Relaxed structures: SiBr2Cl

Hydrostatic pressure was applied to SiBr2Cl. The atoms and the lattice relaxed at each pressure.

SiBr2Cl (C2/m), relaxed in HSE06+D3 (VASP):
{"group": "C2/m", "cell": {"a": 6.581, "b": 11.778, "c": 7.53, "beta": 105.86}, "sites": [["Br", "8j", 0.2311, 0.1528, 0.2642], ["Cl", "4i", 0.224, 0, 0.7559], ["Si", "4i", 0.0449, 0, 0.1611]]}

SiBr2Cl (C2/m), relaxed in rVV10 (our DFT code):
{"group": "C2/m", "cell": {"a": 6.326, "b": 11.334, "c": 7.221, "beta": 104.72}, "sites": [["Br", "8j", 0.247, 0.1617, 0.2689], ["Cl", "4i", 0.2315, 0, 0.7379], ["Si", "4i", 0.0502, 0, 0.1676]]}

SiBr2Cl (C2/m), relaxed in r2SCAN+D3(BJ) (our DFT code):
{"group": "C2/m", "cell": {"a": 6.413, "b": 11.444, "c": 7.279, "beta": 105.28}, "sites": [["Br", "8j", 0.241, 0.1578, 0.2667], ["Cl", "4i", 0.2255, 0, 0.7431], ["Si", "4i", 0.049, 0, 0.1656]]}

SiBr2Cl (C2/m), relaxed in BEEF-vdW (VASP):
{"group": "C2/m", "cell": {"a": 6.644, "b": 11.944, "c": 7.602, "beta": 106.12}, "sites": [["Br", "8j", 0.2266, 0.1525, 0.2671], ["Cl", "4i", 0.2322, 0, 0.764], ["Si", "4i", 0.0413, 0, 0.1604]]}

SiBr2Cl (C2/m), relaxed in LDA (SIESTA):
{"group": "C2/m", "cell": {"a": 6.012, "b": 10.754, "c": 6.755, "beta": 103.19}, "sites": [["Br", "8j", 0.2345, 0.3309, 0.7362], ["Cl", "4i", 0.2321, 0, 0.7149], ["Si", "4i", 0.0591, 0, 0.1737]]}

SiBr2Cl (C2/m), at 0.5 GPa, relaxed in HSE06+D3 (VASP):
{"group": "C2/m", "cell": {"a": 6.4, "b": 11.473, "c": 7.338, "beta": 105.58}, "sites": [["Br", "8j", 0.2363, 0.1568, 0.2684], ["Cl", "4i", 0.2315, 0, 0.751], ["Si", "4i", 0.0455, 0, 0.1644]]}

SiBr2Cl (C2/m), at 0.5 GPa, relaxed in rVV10 (our DFT code):
{"group": "C2/m", "cell": {"a": 6.239, "b": 11.187, "c": 7.112, "beta": 104.37}, "sites": [["Br", "8j", 0.2487, 0.3363, 0.7313], ["Cl", "4i", 0.2332, 0, 0.7332], ["Si", "4i", 0.0518, 0, 0.1691]]}

SiBr2Cl (C2/m), at 0.5 GPa, relaxed in r2SCAN+D3(BJ) (our DFT code):
{"group": "C2/m", "cell": {"a": 6.293, "b": 11.241, "c": 7.146, "beta": 104.92}, "sites": [["Br", "8j", 0.2468, 0.1605, 0.2672], ["Cl", "4i", 0.2277, 0, 0.7372], ["Si", "4i", 0.051, 0, 0.1677]]}

SiBr2Cl (C2/m), at 0.5 GPa, relaxed in BEEF-vdW (VASP):
{"group": "C2/m", "cell": {"a": 6.515, "b": 11.709, "c": 7.452, "beta": 105.81}, "sites": [["Br", "8j", 0.2329, 0.1555, 0.268], ["Cl", "4i", 0.2337, 0, 0.7573], ["Si", "4i", 0.0436, 0, 0.1628]]}

SiBr2Cl (C2/m), at 0.5 GPa, relaxed in LDA (SIESTA):
{"group": "C2/m", "cell": {"a": 5.967, "b": 10.684, "c": 6.68, "beta": 102.79}, "sites": [["Br", "8j", 0.2313, 0.33, 0.7376], ["Cl", "4i", 0.2323, 0, 0.7112], ["Si", "4i", 0.0607, 0, 0.1747]]}

SiBr2Cl (C2/m), at 1 GPa, relaxed in HSE06+D3 (VASP):
{"group": "C2/m", "cell": {"a": 6.284, "b": 11.285, "c": 7.223, "beta": 105.45}, "sites": [["Br", "8j", 0.2407, 0.1593, 0.2701], ["Cl", "4i", 0.2353, 0, 0.7475], ["Si", "4i", 0.0466, 0, 0.1663]]}

SiBr2Cl (C2/m), at 1 GPa, relaxed in rVV10 (our DFT code):
{"group": "C2/m", "cell": {"a": 6.175, "b": 11.071, "c": 7.024, "beta": 104.06}, "sites": [["Br", "8j", 0.2447, 0.3347, 0.7321], ["Cl", "4i", 0.2334, 0, 0.729], ["Si", "4i", 0.0535, 0, 0.1704]]}

SiBr2Cl (C2/m), at 1 GPa, relaxed in r2SCAN+D3(BJ) (our DFT code):
{"group": "C2/m", "cell": {"a": 6.212, "b": 11.1, "c": 7.047, "beta": 104.65}, "sites": [["Br", "8j", 0.2492, 0.3376, 0.7328], ["Cl", "4i", 0.2292, 0, 0.7331], ["Si", "4i", 0.0525, 0, 0.1692]]}

SiBr2Cl (C2/m), at 1 GPa, relaxed in BEEF-vdW (VASP):
{"group": "C2/m", "cell": {"a": 6.419, "b": 11.531, "c": 7.327, "beta": 105.36}, "sites": [["Br", "8j", 0.238, 0.1578, 0.2677], ["Cl", "4i", 0.2334, 0, 0.7502], ["Si", "4i", 0.0458, 0, 0.1646]]}

SiBr2Cl (C2/m), at 1 GPa, relaxed in LDA (SIESTA):
{"group": "C2/m", "cell": {"a": 5.933, "b": 10.62, "c": 6.616, "beta": 102.48}, "sites": [["Br", "8j", 0.2287, 0.3291, 0.7387], ["Cl", "4i", 0.2327, 0, 0.7086], ["Si", "4i", 0.062, 0, 0.1755]]}

SiBr2Cl (C2/m), at 1.5 GPa, relaxed in HSE06+D3 (VASP):
{"group": "C2/m", "cell": {"a": 6.202, "b": 11.141, "c": 7.112, "beta": 104.99}, "sites": [["Br", "8j", 0.2455, 0.1613, 0.2695], ["Cl", "4i", 0.2353, 0, 0.7412], ["Si", "4i", 0.0487, 0, 0.168]]}

SiBr2Cl (C2/m), at 1.5 GPa, relaxed in rVV10 (our DFT code):
{"group": "C2/m", "cell": {"a": 6.125, "b": 10.977, "c": 6.948, "beta": 103.78}, "sites": [["Br", "8j", 0.2411, 0.3335, 0.7331], ["Cl", "4i", 0.2333, 0, 0.7253], ["Si", "4i", 0.0552, 0, 0.1714]]}

SiBr2Cl (C2/m), at 1.5 GPa, relaxed in r2SCAN+D3(BJ) (our DFT code):
{"group": "C2/m", "cell": {"a": 6.152, "b": 10.989, "c": 6.966, "beta": 104.4}, "sites": [["Br", "8j", 0.2457, 0.3361, 0.7332], ["Cl", "4i", 0.2299, 0, 0.7295], ["Si", "4i", 0.0539, 0, 0.1704]]}

SiBr2Cl (C2/m), at 1.5 GPa, relaxed in BEEF-vdW (VASP):
{"group": "C2/m", "cell": {"a": 6.338, "b": 11.393, "c": 7.225, "beta": 105.03}, "sites": [["Br", "8j", 0.2414, 0.1596, 0.2678], ["Cl", "4i", 0.235, 0, 0.746], ["Si", "4i", 0.0471, 0, 0.1661]]}

SiBr2Cl (C2/m), at 1.5 GPa, relaxed in LDA (SIESTA):
{"group": "C2/m", "cell": {"a": 5.903, "b": 10.563, "c": 6.562, "beta": 102.37}, "sites": [["Br", "8j", 0.2264, 0.3284, 0.7393], ["Cl", "4i", 0.2332, 0, 0.7068], ["Si", "4i", 0.063, 0, 0.1763]]}

SiBr2Cl (C2/m), at 2 GPa, relaxed in HSE06+D3 (VASP):
{"group": "C2/m", "cell": {"a": 6.138, "b": 11.021, "c": 7.025, "beta": 104.74}, "sites": [["Br", "8j", 0.2494, 0.1629, 0.2692], ["Cl", "4i", 0.2354, 0, 0.7369], ["Si", "4i", 0.0504, 0, 0.1694]]}

SiBr2Cl (C2/m), at 2 GPa, relaxed in rVV10 (our DFT code):
{"group": "C2/m", "cell": {"a": 6.082, "b": 10.897, "c": 6.882, "beta": 103.56}, "sites": [["Br", "8j", 0.2383, 0.3324, 0.7339], ["Cl", "4i", 0.2336, 0, 0.7225], ["Si", "4i", 0.0565, 0, 0.1722]]}

SiBr2Cl (C2/m), at 2 GPa, relaxed in r2SCAN+D3(BJ) (our DFT code):
{"group": "C2/m", "cell": {"a": 6.101, "b": 10.897, "c": 6.896, "beta": 104.19}, "sites": [["Br", "8j", 0.2429, 0.3348, 0.7336], ["Cl", "4i", 0.2306, 0, 0.7266], ["Si", "4i", 0.0551, 0, 0.1714]]}

SiBr2Cl (C2/m), at 2 GPa, relaxed in BEEF-vdW (VASP):
{"group": "C2/m", "cell": {"a": 6.27, "b": 11.271, "c": 7.128, "beta": 104.6}, "sites": [["Br", "8j", 0.2469, 0.1612, 0.2662], ["Cl", "4i", 0.2325, 0, 0.7388], ["Si", "4i", 0.0501, 0, 0.1675]]}

SiBr2Cl (C2/m), at 2 GPa, relaxed in LDA (SIESTA):
{"group": "C2/m", "cell": {"a": 5.878, "b": 10.51, "c": 6.511, "beta": 102.21}, "sites": [["Br", "8j", 0.2245, 0.3277, 0.7399], ["Cl", "4i", 0.2338, 0, 0.7053], ["Si", "4i", 0.064, 0, 0.1771]]}
